Relaxed structures from a DFT study of a single Cu adatom on W(110) with Bi in a quarter of its top layer

They can include metastable forms and reference structures, such as a clean host or a free molecule. Learned potentials proposed many of the starting structures, and made any amorphous part.

A clean slab (Bi4W60), relaxed in r2SCAN+rVV10 with the first 32 atoms held:
64
Lattice="10.9521 0 0 -3.6507 10.3257 0 0 0 22.2" pbc="T T F"
W 0 0 2
W 2.738 0 2
W 5.476 0 2
W 8.214 0 2
W -0.913 2.581 2
W 1.825 2.581 2
W 4.563 2.581 2
W 7.301 2.581 2
W -1.825 5.163 2
W 0.913 5.163 2
W 3.651 5.163 2
W 6.389 5.163 2
W -2.738 7.744 2
W 0 7.744 2
W 2.738 7.744 2
W 5.476 7.744 2
W 0.913 1.291 4.236
W 3.651 1.291 4.236
W 6.389 1.291 4.236
W 9.127 1.291 4.236
W 0 3.872 4.236
W 2.738 3.872 4.236
W 5.476 3.872 4.236
W 8.214 3.872 4.236
W -0.913 6.454 4.236
W 1.825 6.454 4.236
W 4.563 6.454 4.236
W 7.301 6.454 4.236
W -1.825 9.035 4.236
W 0.913 9.035 4.236
W 3.651 9.035 4.236
W 6.389 9.035 4.236
W 2.705 0.023 6.461
W 8.181 0.023 6.461
W -0.88 2.558 6.461
W 1.829 2.587 6.475
W 4.596 2.558 6.461
W 7.306 2.587 6.475
W 0.88 5.186 6.461
W 3.647 5.157 6.475
W 6.356 5.186 6.461
W 9.123 5.157 6.475
W -2.705 7.721 6.461
W 2.771 7.721 6.461
W 0.004 7.75 6.475
W 5.48 7.75 6.475
W 1.821 10.32 6.475
W 7.297 10.32 6.475
W 3.651 1.291 8.599
W 9.127 1.291 8.599
W 0 3.872 8.599
W 2.738 3.872 8.578
W 5.476 3.872 8.599
W 8.214 3.872 8.578
W 1.825 6.454 8.599
W 7.301 6.454 8.599
W -1.825 9.035 8.599
W 0.913 9.035 8.578
W 3.651 9.035 8.599
W 6.389 9.035 8.578
Bi 0.913 1.291 9.749
Bi 6.389 1.291 9.749
Bi -0.913 6.454 9.749
Bi 4.563 6.454 9.749

A clean slab (Bi4W60), relaxed in PBEsol with the first 32 atoms held:
64
Lattice="10.9275 0 0 -3.6425 10.3025 0 0 0 22.1501" pbc="T T F"
W 0 0 1.995
W 2.732 0 1.995
W 5.464 0 1.995
W 8.196 0 1.995
W -0.911 2.576 1.995
W 1.821 2.576 1.995
W 4.553 2.576 1.995
W 7.285 2.576 1.995
W -1.821 5.151 1.995
W 0.911 5.151 1.995
W 3.642 5.151 1.995
W 6.374 5.151 1.995
W -2.732 7.727 1.995
W 0 7.727 1.995
W 2.732 7.727 1.995
W 5.464 7.727 1.995
W 0.911 1.288 4.226
W 3.643 1.288 4.226
W 6.374 1.288 4.226
W 9.106 1.288 4.226
W 0 3.863 4.226
W 2.732 3.863 4.226
W 5.464 3.863 4.226
W 8.196 3.863 4.226
W -0.911 6.439 4.226
W 1.821 6.439 4.226
W 4.553 6.439 4.226
W 7.285 6.439 4.226
W -1.821 9.015 4.226
W 0.911 9.015 4.226
W 3.643 9.015 4.226
W 6.374 9.015 4.226
W 2.701 0.022 6.442
W 8.164 0.022 6.442
W -0.88 2.554 6.442
W 4.584 2.554 6.442
W 0.879 5.173 6.442
W 6.343 5.173 6.442
W -2.701 7.705 6.442
W 2.763 7.705 6.442
W 1.824 2.579 6.461
W 7.288 2.579 6.461
W 3.64 5.148 6.461
W 9.104 5.148 6.461
W 0.003 7.731 6.461
W 5.466 7.731 6.461
W 1.819 10.299 6.461
W 7.282 10.299 6.461
W 3.643 1.288 8.57
W 9.106 1.288 8.57
W 0 3.863 8.57
W 2.732 3.863 8.557
W 5.464 3.863 8.57
W 8.196 3.863 8.557
W 1.821 6.439 8.57
W 7.285 6.439 8.57
W -1.821 9.015 8.57
W 0.911 9.015 8.557
W 3.643 9.015 8.57
W 6.374 9.015 8.557
Bi 0.911 1.288 9.678
Bi 6.374 1.288 9.678
Bi -0.911 6.439 9.678
Bi 4.553 6.439 9.678

A clean slab (Bi4W60), relaxed in RPBE with the first 32 atoms held:
64
Lattice="11.0765 0 0 -3.6922 10.443 0 0 0 22.4522" pbc="T T F"
W 0 0 2.023
W 2.769 0 2.023
W 5.538 0 2.023
W 8.307 0 2.023
W -0.923 2.611 2.023
W 1.846 2.611 2.023
W 4.615 2.611 2.023
W 7.384 2.611 2.023
W -1.846 5.222 2.023
W 0.923 5.222 2.023
W 3.692 5.222 2.023
W 6.461 5.222 2.023
W -2.769 7.832 2.023
W 0 7.832 2.023
W 2.769 7.832 2.023
W 5.538 7.832 2.023
W 0.923 1.305 4.284
W 3.692 1.305 4.284
W 6.461 1.305 4.284
W 9.23 1.305 4.284
W 0 3.916 4.284
W 2.769 3.916 4.284
W 5.538 3.916 4.284
W 8.307 3.916 4.284
W -0.923 6.527 4.284
W 1.846 6.527 4.284
W 4.615 6.527 4.284
W 7.384 6.527 4.284
W -1.846 9.138 4.284
W 0.923 9.138 4.284
W 3.692 9.138 4.284
W 6.461 9.138 4.284
W 2.735 0.024 6.534
W 8.273 0.024 6.534
W -0.889 2.587 6.534
W 4.649 2.587 6.534
W 0.889 5.246 6.534
W 6.427 5.246 6.534
W -2.735 7.808 6.534
W 2.803 7.808 6.534
W 1.85 2.616 6.55
W 7.388 2.616 6.55
W 3.688 5.216 6.55
W 9.227 5.216 6.55
W 0.004 7.838 6.55
W 5.542 7.838 6.55
W 1.842 10.438 6.55
W 7.381 10.438 6.55
W 3.692 1.305 8.69
W 9.23 1.305 8.69
W 0 3.916 8.69
W 2.769 3.916 8.67
W 5.538 3.916 8.69
W 8.307 3.916 8.67
W 1.846 6.527 8.69
W 7.384 6.527 8.69
W -1.846 9.138 8.69
W 0.923 9.138 8.67
W 3.692 9.138 8.69
W 6.461 9.138 8.67
Bi 0.923 1.305 9.908
Bi 6.461 1.305 9.908
Bi -0.923 6.527 9.908
Bi 4.615 6.527 9.908
